Relaxed structures: F-43m AlP(110) on Ia-3 Y2O3(110)

4 cells of AlP(110) on 1 of Y2O3(110), with [1-11] along [1-1-1]; the film is strained by −3.1% and −3.1% in the plane and +2.1% along its normal. The learned potential PET-MAD placed the film on the substrate, for up to three pairs of terminations. DFT then relaxed up to 6 Å on each side of the interface, with the rest of the substrate held and the rest of the film rigid, and the same atoms of each slab alone.

The strained slab of F-43m AlP(110) alone (40 Al and 40 P atoms), relaxed in r2SCAN+rVV10:
80
Lattice="9.167 0 0 -3.0557 8.6428 0 0 0 32" pbc="T T F"
P 2.343 0.178 6.895
P -0.713 2.339 6.894
P 5.398 4.499 6.894
P 2.343 6.66 6.894
Al 4.532 0.032 7.526
Al 1.476 2.193 7.526
Al 7.586 4.354 7.526
Al 4.531 6.514 7.526
Al 7.826 1.45 8.991
Al 4.771 3.61 8.991
Al 1.715 5.771 8.991
Al -1.341 7.932 8.991
P 5.501 1.403 9.117
P 2.445 3.563 9.117
P -0.61 5.724 9.117
P 5.501 7.885 9.117
P 2.425 0.295 11.036
P -0.63 2.455 11.036
P 5.481 4.616 11.036
P 2.426 6.777 11.036
Al 4.752 0.344 11.088
Al 1.696 2.505 11.088
Al -1.359 4.665 11.088
Al 4.752 6.826 11.088
P 5.499 1.399 13.039
Al 7.816 1.436 13.04
P 2.443 3.56 13.039
Al 4.761 3.597 13.04
P -0.612 5.721 13.039
Al 1.705 5.758 13.04
Al -1.351 7.918 13.04
P 5.499 7.881 13.039
P 2.443 0.319 15.011
Al 4.761 0.356 15.012
P -0.612 2.48 15.011
Al 1.705 2.517 15.012
P 5.499 4.641 15.011
Al -1.351 4.677 15.012
P 2.443 6.801 15.011
Al 4.761 6.838 15.012
P 5.499 1.399 16.984
Al 7.816 1.436 16.984
P 2.443 3.56 16.984
Al 4.761 3.597 16.984
P -0.612 5.721 16.984
Al 1.705 5.758 16.984
Al -1.351 7.918 16.984
P 5.499 7.881 16.984
P 2.443 0.319 18.956
Al 4.761 0.356 18.957
P -0.612 2.48 18.956
Al 1.705 2.517 18.957
P 5.499 4.641 18.956
Al -1.351 4.677 18.957
P 2.443 6.801 18.956
Al 4.761 6.838 18.957
P 5.482 1.378 20.947
Al 7.805 1.42 20.897
P 2.427 3.539 20.947
Al 4.749 3.581 20.897
P -0.629 5.7 20.947
Al 1.693 5.742 20.897
Al -1.362 7.902 20.897
P 5.482 7.86 20.947
P 2.445 0.322 22.86
P -0.611 2.483 22.86
P 5.501 4.643 22.86
P 2.445 6.804 22.86
Al 4.769 0.365 22.988
Al 1.713 2.526 22.988
Al -1.343 4.687 22.988
Al 4.769 6.848 22.988
Al 7.579 1.104 24.441
Al 4.523 3.264 24.441
Al 1.467 5.425 24.441
Al -1.589 7.586 24.441
P 5.4 1.263 25.082
P 2.344 3.424 25.082
P -0.712 5.585 25.082
P 5.4 7.745 25.082

The interface (40 Al, 60 O, 40 P and 40 Y atoms), relaxed in r2SCAN+rVV10:
180
Lattice="9.167 0 0 -3.0557 8.6428 0 0 0 50.4" pbc="T T F"
O 5.155 0.825 6.696
Y 1.737 5.123 6.743
O 5.423 8.007 6.71
O 3.927 5.138 6.784
Y 4.38 2.929 6.944
O -0.431 5.522 6.906
O 2.05 3.072 7.03
Y -1.753 7.263 6.958
Y 7.308 1.183 7.117
O 6.492 3.27 7.092
Y 4.395 6.605 8.322
O -0.757 8.548 8.322
O 2.039 6.404 8.453
O -0.489 2.272 8.607
Y -1.496 4.283 8.573
Y 1.501 8.625 8.64
O 6.604 6.33 8.728
Y 1.686 2.013 8.925
O 6.793 0.095 8.975
O 4.019 2.173 8.968
Y -1.328 7.403 10.338
O 6.594 3.25 10.386
O 4.067 5.609 10.365
Y 7.82 1.367 10.549
O -0.473 5.261 10.47
O 2.052 3.471 10.636
Y 1.728 5.679 10.569
O 0.85 0.788 10.725
O 0.835 7.836 10.711
Y 4.398 3.394 10.79
O 3.917 8.638 12.099
Y 7.441 4.462 12.175
O -2.329 6.713 12.18
O 3.783 1.839 12.337
Y 1.528 2.161 12.418
Y 4.583 6.482 12.418
O -0.727 2.482 12.5
O 5.25 4.326 12.737
O 2.329 6.251 12.656
Y 1.726 8.502 12.661
Y 7.838 0.94 14.046
O 2.194 3.515 14.126
O -0.862 5.123 14.134
O 0.994 0.853 14.207
Y 4.385 2.96 14.29
Y -1.726 7.282 14.29
O 5.117 7.377 14.445
O 0.473 7.704 14.372
O 5.638 1.08 14.453
Y 1.329 5.542 14.533
O 5.385 4.231 15.841
O 8.173 2.119 15.923
Y 1.329 2.301 15.917
O 2.583 6.624 16.079
Y 4.583 0 16.161
O 3.529 2.018 16.242
Y -1.528 4.321 16.161
Y 4.782 6.342 16.404
O -2.061 6.524 16.399
O 0.727 4.412 16.48
Y 4.782 3.101 17.789
O 5.638 0.939 17.949
O 0.994 1.265 17.877
O 0.473 7.563 17.868
Y 7.838 1.361 18.032
Y 1.726 5.683 18.032
O 5.117 7.789 18.114
O 6.973 3.52 18.187
O 3.917 5.128 18.196
Y -1.726 7.703 18.275
O 0.835 4.296 19.566
Y 4.394 0.14 19.674
O 3.797 2.391 19.688
O 6.835 6.165 19.833
Y 1.527 2.142 19.917
Y 4.59 6.487 19.905
O 2.348 6.806 19.936
Y -1.333 4.179 20.139
O 8.409 1.904 20.154
O -0.872 8.624 20.179
Y 1.752 5.262 21.489
O 5.275 0.859 21.654
O 4.113 5.158 21.667
O 5.255 7.816 21.718
Y 4.382 2.956 21.81
Y -1.716 7.312 21.796
O 2.146 3.077 21.906
O 6.58 3.435 21.916
O -0.48 5.446 21.935
Y 7.475 1.237 22.087
O 2.375 0.12 22.987
O 2.189 6.657 23.015
O -0.325 2.504 23.231
Y 4.316 6.6 23.4
Y -1.466 4.301 23.548
Y 1.453 8.55 23.573
Y 1.696 1.95 23.77
O 6.585 6.278 24.04
O 6.774 0.053 24.11
O 3.955 2.141 24.09
P 3.478 4.942 25.643
Al -2.044 6.984 25.613
Al 7.286 0.678 25.696
Al 4.358 2.796 25.696
P 0.293 7.021 25.71
P 0.404 0.548 25.825
P 6.633 2.89 25.768
Al 1.331 5.125 26.325
P 3.465 1.67 27.633
P 3.393 8.136 27.631
Al 4.165 5.933 27.715
P 6.476 5.979 27.685
Al 1.057 8.075 27.71
Al 1.145 1.515 27.776
P 0.366 3.724 27.848
Al 7.194 3.787 27.806
P 0.349 0.539 29.745
Al 7.185 0.481 29.667
Al 4.148 2.658 29.684
P 6.468 2.693 29.741
P 3.438 4.881 29.7
Al -1.973 6.986 29.696
P 0.356 7.049 29.711
Al 1.124 4.856 29.767
Al 1.099 1.593 31.693
P 3.417 1.63 31.692
P 0.361 3.79 31.692
Al 7.21 3.754 31.693
Al 4.155 5.915 31.693
P 6.473 5.951 31.692
Al 1.099 8.075 31.693
P 3.417 8.112 31.692
P 0.361 0.549 33.664
Al 7.21 0.513 33.665
Al 4.155 2.674 33.665
P 6.473 2.71 33.664
Al 1.099 4.834 33.665
P 3.417 4.871 33.664
Al -1.956 6.995 33.665
P 0.361 7.031 33.664
Al 1.099 1.593 35.637
P 3.417 1.63 35.637
P 0.361 3.79 35.637
Al 7.21 3.754 35.637
Al 4.155 5.915 35.637
P 6.473 5.951 35.637
Al 1.099 8.075 35.637
P 3.417 8.112 35.637
P 0.361 0.549 37.609
Al 7.21 0.513 37.61
Al 4.155 2.674 37.61
P 6.473 2.71 37.609
Al 1.099 4.834 37.61
P 3.417 4.871 37.609
Al -1.956 6.995 37.61
P 0.361 7.031 37.609
Al 1.11 1.61 39.55
Al 7.221 3.77 39.55
Al 4.166 5.931 39.55
Al 1.11 8.092 39.55
P 3.431 1.652 39.6
P 0.376 3.813 39.6
P 6.487 5.974 39.6
P 3.431 8.134 39.6
P 0.359 0.547 41.513
P 6.471 2.707 41.513
P 3.415 4.868 41.513
P 0.359 7.029 41.513
Al 7.204 0.502 41.641
Al 4.148 2.663 41.641
Al 1.093 4.823 41.641
Al -1.963 6.984 41.641
Al 1.333 1.928 43.094
Al 7.445 4.089 43.094
Al 4.389 6.25 43.094
Al 1.333 8.41 43.094
P 3.512 1.769 43.735
P 0.457 3.929 43.735
P 6.568 6.09 43.735
P 3.512 8.251 43.735
